Relaxed surfaces of FeGa (R-3m)

Miller indices refer to the conventional cell with roughly a = 12.5 Å, c = 7.7 Å. A slab's termination, or an adsorbate's site, needn't be the most stable one. Unless it was free, the lattice is the bulk crystal's, which may come from another functional.

A (11-20) slab (26 Fe and 26 Ga atoms, net moment 65.8 μB), relaxed in r2SCAN:
52
Lattice="7.6399 0 0 2.5869 7.2525 0 0 0 25.199" pbc="T T F"
Ga 1.264 2.222 6.97
Ga 8.963 5.031 6.97
Ga 6.083 2.553 7.158
Ga 4.144 4.7 7.158
Fe 5.175 0.109 7.422
Fe 5.052 7.144 7.422
Ga 0 0 7.954
Fe 3.696 2.023 7.994
Fe 6.531 5.229 7.994
Ga 7.674 3.335 9.336
Ga 2.553 3.918 9.336
Fe 5.113 3.626 9.434
Ga 3.82 0 9.528
Fe 5.976 1.287 9.47
Fe 1.693 1.393 9.548
Fe 8.534 5.859 9.548
Fe 4.251 5.965 9.47
Fe 3.718 2.125 10.821
Fe 6.508 5.128 10.821
Ga 0 0 10.913
Fe 5.199 0.178 11.635
Ga 6.135 2.655 11.622
Ga 4.092 4.598 11.622
Fe 5.028 7.075 11.635
Ga 1.408 2.228 11.913
Ga 8.819 5.024 11.913
Ga 3.705 1.398 13.286
Ga 6.522 5.855 13.286
Ga 6.619 0.971 13.577
Fe 7.554 3.448 13.564
Fe 2.673 3.804 13.564
Ga 3.608 6.281 13.577
Ga 5.113 3.626 14.286
Fe 1.395 1.501 14.378
Fe 8.832 5.751 14.378
Fe 3.421 2.233 15.651
Fe 6.777 2.339 15.729
Ga 1.293 3.626 15.671
Fe 3.45 4.913 15.729
Fe 6.806 5.02 15.651
Fe 0 0 15.765
Ga 5.079 0.291 15.863
Ga 5.148 6.961 15.863
Fe 1.417 1.603 17.205
Ga 5.113 3.626 17.245
Fe 8.809 5.65 17.205
Fe 7.579 3.518 17.777
Fe 2.648 3.735 17.777
Ga 6.67 1.074 18.041
Ga 3.557 6.179 18.041
Ga 3.849 1.404 18.229
Ga 6.378 5.848 18.229

A (10-11) slab (26 Fe and 26 Ga atoms, net moment 65.9 μB), relaxed in r2SCAN with the first 18 atoms held:
52
Lattice="7.6399 0 0 -2.5265 7.21 0 0 0 25.4361" pbc="T T F"
Ga 3.82 5.386 10.861
Ga 3.938 1.38 11.568
Ga 0 4.172 11.568
Fe 2.436 3.434 11.794
Fe 6.248 0.399 11.964
Fe -1.69 6.028 11.964
Ga 0.989 1.395 12.072
Fe 5.204 3.611 12.098
Fe 1.687 6.106 12.098
Fe 3.721 5.247 13.338
Ga 6.651 2.362 13.733
Ga 0.03 7.057 13.733
Fe 0 0 13.996
Ga 3.702 2.793 13.996
Ga 1.411 4.418 13.996
Ga 5.084 0.153 14.258
Ga -1.537 4.848 14.258
Fe 1.392 1.963 14.653
Ga 5.057 3.472 7.422
Ga 1.605 5.92 7.422
Ga 6.129 0.852 7.599
Fe 0.889 1.253 7.625
Ga -1.223 6.066 7.599
Fe 2.524 3.559 7.741
Ga 3.444 1.205 7.937
Ga -0.002 3.649 7.937
Fe 3.941 5.557 8.335
Fe 3.916 3.176 9.727
Fe 5.953 4.642 9.712
Fe 1.702 4.746 9.727
Fe 2.412 7.153 9.712
Fe 0.083 0.118 9.764
Ga 1.575 2.221 9.761
Ga 6.237 2.16 10.076
Ga -0.024 6.601 10.076
Fe 3.433 1.149 15.94
Fe -0.051 3.62 15.94
Ga 4.108 5.792 15.915
Fe 6.774 1.18 16.059
Fe -1.126 6.783 16.059
Fe 2.647 3.732 16.179
Ga 5.124 3.217 16.289
Ga 1.342 5.9 16.289
Ga 1.316 1.856 17.39
Fe 5.04 7.107 17.947
Fe 3.64 2.444 18.079
Fe 6.659 2.506 18.086
Fe 1.102 4.243 18.079
Fe 0.163 7.113 18.086
Ga 5.151 0.445 18.278
Ga -1.284 5.008 18.278
Ga 3.576 5.042 18.426

A (10-10) slab (39 Fe and 39 Ga atoms, net moment 99.8 μB), relaxed in r2SCAN:
78
Lattice="7.7001 0 0 0 12.4635 0 0 0 26.3551" pbc="T T F"
Ga 7.128 6.232 7.138
Fe 4.503 6.232 7.332
Fe 1.941 6.232 8.05
Ga 0.692 3.987 8.242
Ga 0.692 8.477 8.242
Fe 3.31 4.126 8.476
Fe 3.31 8.337 8.476
Fe 5.757 4.83 8.825
Fe 5.757 7.634 8.825
Ga 5.128 2.29 8.967
Ga 5.128 10.174 8.967
Ga 7.69 1.504 9.382
Ga 7.69 10.959 9.382
Fe 0.023 6.232 9.652
Ga 3.854 6.232 9.717
Ga 2.534 2.3 10
Ga 2.534 10.164 10
Ga 4.425 0 10.34
Fe 1.922 4.825 10.422
Fe 1.922 7.639 10.422
Fe 1.752 0 10.659
Ga 7.132 4.001 10.78
Ga 7.132 8.462 10.78
Fe 4.452 4.085 10.87
Fe 4.452 8.379 10.87
Fe 5.833 6.232 11.219
Fe 7.066 0 11.548
Fe 0.682 2.126 11.948
Ga 5.709 2.131 11.876
Fe 0.682 10.338 11.948
Ga 5.709 10.332 11.876
Ga 0.595 6.232 12.094
Fe 3.23 6.232 12.127
Fe 3.224 1.348 12.339
Fe 3.224 11.116 12.339
Ga 2.577 3.787 12.622
Ga 2.577 8.676 12.622
Ga 1.283 0 13.178
Fe 5.133 0 13.178
Ga 5.133 4.792 13.178
Ga 5.133 7.672 13.178
Ga 7.69 3.787 13.734
Ga 7.69 8.676 13.734
Fe 7.043 1.348 14.016
Fe 7.043 11.116 14.016
Fe 7.037 6.232 14.228
Ga 1.971 6.232 14.261
Fe 1.885 2.126 14.407
Fe 1.885 10.338 14.407
Ga 4.558 2.131 14.479
Ga 4.558 10.332 14.479
Fe 3.2 0 14.807
Fe 4.434 6.232 15.136
Fe 5.815 4.085 15.485
Fe 5.815 8.379 15.485
Ga 3.135 4.001 15.575
Ga 3.135 8.462 15.575
Fe 0.815 0 15.696
Fe 0.645 4.825 15.933
Fe 0.645 7.639 15.933
Ga 5.842 0 16.015
Ga 0.033 2.3 16.355
Ga 0.033 10.164 16.355
Ga 6.413 6.232 16.638
Fe 2.544 6.232 16.703
Ga 2.576 1.504 16.973
Ga 2.576 10.959 16.973
Ga 5.139 2.29 17.388
Ga 5.139 10.174 17.388
Fe 4.51 4.83 17.53
Fe 4.51 7.634 17.53
Fe 6.957 4.126 17.88
Fe 6.957 8.337 17.88
Ga 1.875 3.987 18.113
Ga 1.875 8.477 18.113
Fe 0.625 6.232 18.305
Fe 5.764 6.232 19.023
Ga 3.139 6.232 19.217

A (02-21) slab (39 Fe and 39 Ga atoms, net moment 98 μB), relaxed in r2SCAN with the first 31 atoms held:
78
Lattice="8.8392 0 0 -0.0523 8.839 0 0 0 27.768" pbc="T T F"
Ga 1.302 7.493 11.489
Fe 4.21 1.561 11.663
Fe 7.251 4.62 11.663
Ga 1.71 1.364 11.859
Ga 7.433 7.121 11.859
Ga 0.964 4.425 12.22
Ga 4.367 7.849 12.22
Fe 6.433 0.466 12.752
Fe 8.359 2.404 12.752
Fe 2.831 5.973 13.025
Fe 0 0 13.216
Ga 3.403 3.423 13.216
Ga 5.384 5.416 13.216
Fe 5.956 2.866 13.407
Fe 0.428 6.435 13.679
Fe 2.354 8.373 13.679
Ga 4.42 0.99 14.212
Ga 7.823 4.414 14.212
Ga 1.354 1.718 14.572
Ga 7.077 7.475 14.572
Fe 1.536 4.219 14.768
Fe 4.577 7.278 14.768
Ga 7.485 1.346 14.942
Fe 3.939 4.871 15.234
Ga 2.184 6.616 15.425
Fe 0.428 8.362 15.617
Ga 5.774 3.047 15.909
Fe 2.883 0.174 16.083
Fe 8.63 5.955 16.083
Ga 3.065 2.675 16.279
Ga 6.13 5.758 16.279
Ga 5.874 2.948 7.257
Ga 0.065 3.307 7.762
Ga 5.48 8.754 7.762
Fe 1.968 4.902 8.361
Fe 3.896 6.842 8.361
Ga 0.969 0.929 8.723
Fe 7.336 1.495 8.747
Fe 4.409 4.405 8.737
Ga 7.864 7.865 8.723
Fe 1.556 7.24 9.033
Fe 4.926 2.038 9.332
Fe 6.778 3.901 9.332
Ga 3.374 0.112 9.544
Ga 8.695 5.465 9.544
Ga 2.645 2.884 9.811
Ga 5.919 6.177 9.811
Fe 0.126 2.918 10.407
Fe 5.87 8.695 10.407
Ga 3.046 5.759 10.515
Fe 8.339 0.497 10.833
Ga 6.591 2.235 11.076
Fe 4.817 3.999 11.152
Ga 0.001 3.411 16.61
Ga 5.376 8.818 16.61
Fe 2.021 4.858 17.157
Fe 3.941 6.79 17.157
Fe 7.273 1.557 17.489
Fe 4.42 4.393 17.616
Ga 1.083 0.966 17.68
Ga 7.827 7.75 17.68
Fe 1.528 7.268 17.784
Fe 4.86 1.979 18.106
Fe 6.836 3.967 18.106
Ga 0.231 5.356 18.851
Ga 3.433 8.576 18.851
Fe 0.09 2.799 19.1
Fe 5.988 8.732 19.1
Ga 2.615 3.213 19.157
Ga 5.589 6.205 19.157
Ga 2.976 5.828 19.447
Fe 8.368 0.468 19.65
Fe 4.858 3.957 19.975
Ga 6.654 2.172 20.127
Ga 1.765 1.081 20.423
Fe 4.262 1.539 20.352
Fe 7.273 4.568 20.352
Ga 7.716 7.068 20.423
